Relaxed crystal structures

Nb8PdSi2Sb4 (I-42m), relaxed in r2SCAN:
{"group": "I-42m", "cell": {"a": 10.513, "c": 4.976}, "sites": [["Nb", "16j", 0.0807, 0.2944, 0.245], ["Pd", "2a", 0, 0, 0], ["Si", "4c", 0, 0.5, 0], ["Sb", "8i", 0.1518, 0.1518, 0.7258]]}

Os2Al2Si (I4/mmm), relaxed in r2SCAN:
{"group": "I4/mmm", "cell": {"a": 3.055, "c": 14.209}, "sites": [["Os", "4e", 0, 0, 0.3988], ["Si", "2a", 0, 0, 0], ["Al", "4e", 0, 0, 0.1957]]}

TiRe2Si2 (I4/mmm), relaxed in r2SCAN:
{"group": "I4/mmm", "cell": {"a": 3.15, "c": 13.852}, "sites": [["Re", "4e", 0, 0, 0.3844], ["Ti", "2a", 0, 0, 0], ["Si", "4e", 0, 0, 0.1999]]}

TiRe4Si5 (Cmmm), relaxed in r2SCAN:
{"group": "Cmmm", "cell": {"a": 4.392, "b": 13.765, "c": 4.399}, "sites": [["Ti", "2a", 0, 0, 0], ["Si", "2c", 0.5, 0, 0.5], ["Re", "4i", 0, 0.3851, 0], ["Re", "4j", 0, 0.1143, 0.5], ["Si", "4i", 0, 0.1987, 0], ["Si", "4j", 0, 0.2996, 0.5]]}

ReOsAlSi2 (I4mm), relaxed in r2SCAN:
{"group": "I4mm", "cell": {"a": 3.103, "c": 13.726}, "sites": [["Al", "2a", 0, 0, 0], ["Si", "2a", 0, 0, 0.1938], ["Os", "2a", 0, 0, 0.3811], ["Re", "2a", 0, 0, 0.6139], ["Si", "2a", 0, 0, 0.7962]]}

ReOsGaSi2 (I4mm), relaxed in r2SCAN:
{"group": "I4mm", "cell": {"a": 3.115, "c": 13.788}, "sites": [["Ga", "2a", 0, 0, 0], ["Si", "2a", 0, 0, 0.1946], ["Os", "2a", 0, 0, 0.3789], ["Re", "2a", 0, 0, 0.6145], ["Si", "2a", 0, 0, 0.7956]]}

ReRuAlSi2 (I4mm), relaxed in r2SCAN:
{"group": "I4mm", "cell": {"a": 3.098, "c": 13.697}, "sites": [["Al", "2a", 0, 0, 0], ["Si", "2a", 0, 0, 0.1955], ["Ru", "2a", 0, 0, 0.382], ["Re", "2a", 0, 0, 0.6145], ["Si", "2a", 0, 0, 0.7978]]}

ReRuAlSi2 (I4mm), relaxed in PBEsol:
{"group": "I4mm", "cell": {"a": 3.092, "c": 13.689}, "sites": [["Al", "2a", 0, 0, 0], ["Si", "2a", 0, 0, 0.1961], ["Ru", "2a", 0, 0, 0.3827], ["Re", "2a", 0, 0, 0.6144], ["Si", "2a", 0, 0, 0.7983]]}

Os2Al2Si (I4mm), relaxed in r2SCAN:
{"group": "I4mm", "cell": {"a": 3.092, "c": 13.919}, "sites": [["Al", "2a", 0, 0, 0], ["Si", "2a", 0, 0, 0.2022], ["Os", "2a", 0, 0, 0.3945], ["Os", "2a", 0, 0, 0.6179], ["Al", "2a", 0, 0, 0.8064]]}

Os2Al2Si (P4/nmm), relaxed in r2SCAN:
{"group": "P4/nmm", "origin": 2, "cell": {"a": 3.096, "c": 13.992}, "sites": [["Si", "2c", 0.25, 0.25, 0.0514], ["Os", "2c", 0.25, 0.25, 0.8703], ["Al", "2c", 0.25, 0.25, 0.2542], ["Os", "2c", 0.25, 0.25, 0.6471], ["Al", "2c", 0.25, 0.25, 0.4463]]}

Os2BeSi2 (I4/mmm), relaxed in PBEsol:
{"group": "I4/mmm", "cell": {"a": 3.04, "c": 13.073}, "sites": [["Be", "2a", 0, 0, 0], ["Os", "4e", 0, 0, 0.3907], ["Si", "4e", 0, 0, 0.1949]]}

Os3IrAl5Si (P4mm), relaxed in r2SCAN:
{"group": "P4mm", "cell": {"a": 3.098, "c": 14.079}, "sites": [["Ir", "1a", 0, 0, 0], ["Al", "1b", 0.5, 0.5, 0.0961], ["Os", "1a", 0, 0, 0.2154], ["Si", "1b", 0.5, 0.5, 0.2969], ["Al", "1a", 0, 0, 0.4007], ["Os", "1b", 0.5, 0.5, 0.4918], ["Al", "1a", 0, 0, 0.5922], ["Al", "1b", 0.5, 0.5, 0.6995], ["Os", "1a", 0, 0, 0.7869], ["Al", "1b", 0.5, 0.5, 0.8926]]}

RuOs3Al4Si2 (Amm2), relaxed in r2SCAN:
{"group": "Amm2", "cell": {"a": 4.37, "b": 4.368, "c": 13.915}, "sites": [["Al", "2a", 0, 0, 0], ["Al", "2b", 0.5, 0, 0.5001], ["Si", "2a", 0, 0, 0.2015], ["Si", "2b", 0.5, 0, 0.7015], ["Os", "2a", 0, 0, 0.3943], ["Os", "2b", 0.5, 0, 0.8946], ["Ru", "2a", 0, 0, 0.6173], ["Os", "2b", 0.5, 0, 0.1179], ["Al", "2a", 0, 0, 0.8057], ["Al", "2b", 0.5, 0, 0.306]]}

Os2Al2Si (P4/mmm), relaxed in r2SCAN:
{"group": "P4/mmm", "cell": {"a": 3.096, "c": 13.981}, "sites": [["Os", "1a", 0, 0, 0], ["Al", "2h", 0.5, 0.5, 0.0964], ["Os", "2g", 0, 0, 0.2203], ["Si", "2h", 0.5, 0.5, 0.2992], ["Al", "2g", 0, 0, 0.4043], ["Os", "1d", 0.5, 0.5, 0.5]]}

Os3IrAl5Si (P4mm), relaxed in PBEsol:
{"group": "P4mm", "cell": {"a": 3.096, "c": 14.043}, "sites": [["Al", "1a", 0, 0, 0], ["Os", "1b", 0.5, 0.5, 0.117], ["Si", "1a", 0, 0, 0.2005], ["Al", "1b", 0.5, 0.5, 0.3035], ["Os", "1a", 0, 0, 0.3916], ["Al", "1b", 0.5, 0.5, 0.4965], ["Ir", "1a", 0, 0, 0.6057], ["Al", "1b", 0.5, 0.5, 0.6993], ["Al", "1a", 0, 0, 0.8077], ["Os", "1b", 0.5, 0.5, 0.8971]]}

RuOsAl2Si (I4mm), relaxed in r2SCAN:
{"group": "I4mm", "cell": {"a": 3.085, "c": 13.917}, "sites": [["Al", "2a", 0, 0, 0], ["Si", "2a", 0, 0, 0.2008], ["Os", "2a", 0, 0, 0.3944], ["Ru", "2a", 0, 0, 0.6173], ["Al", "2a", 0, 0, 0.8052]]}

ReRuAlSi2 (Cmcm), relaxed in r2SCAN:
{"group": "Cmcm", "cell": {"a": 4.373, "b": 13.731, "c": 4.368}, "sites": [["Re", "4c", 0, 0.3664, 0.25], ["Ru", "4c", 0, 0.1339, 0.25], ["Al", "4c", 0, 0.7499, 0.25], ["Si", "4c", 0, 0.9478, 0.25], ["Si", "4c", 0, 0.5509, 0.25]]}

ReRuAlSi2 (P3m1), relaxed in r2SCAN:
{"group": "P3m1", "cell": {"a": 4.133, "c": 4.969}, "sites": [["Al", "1a", 0, 0, 0], ["Re", "1b", "1/3", "2/3", 0.2136], ["Si", "1b", "1/3", "2/3", 0.6971], ["Ru", "1c", "2/3", "1/3", 0.8757], ["Si", "1c", "2/3", "1/3", 0.3927]]}
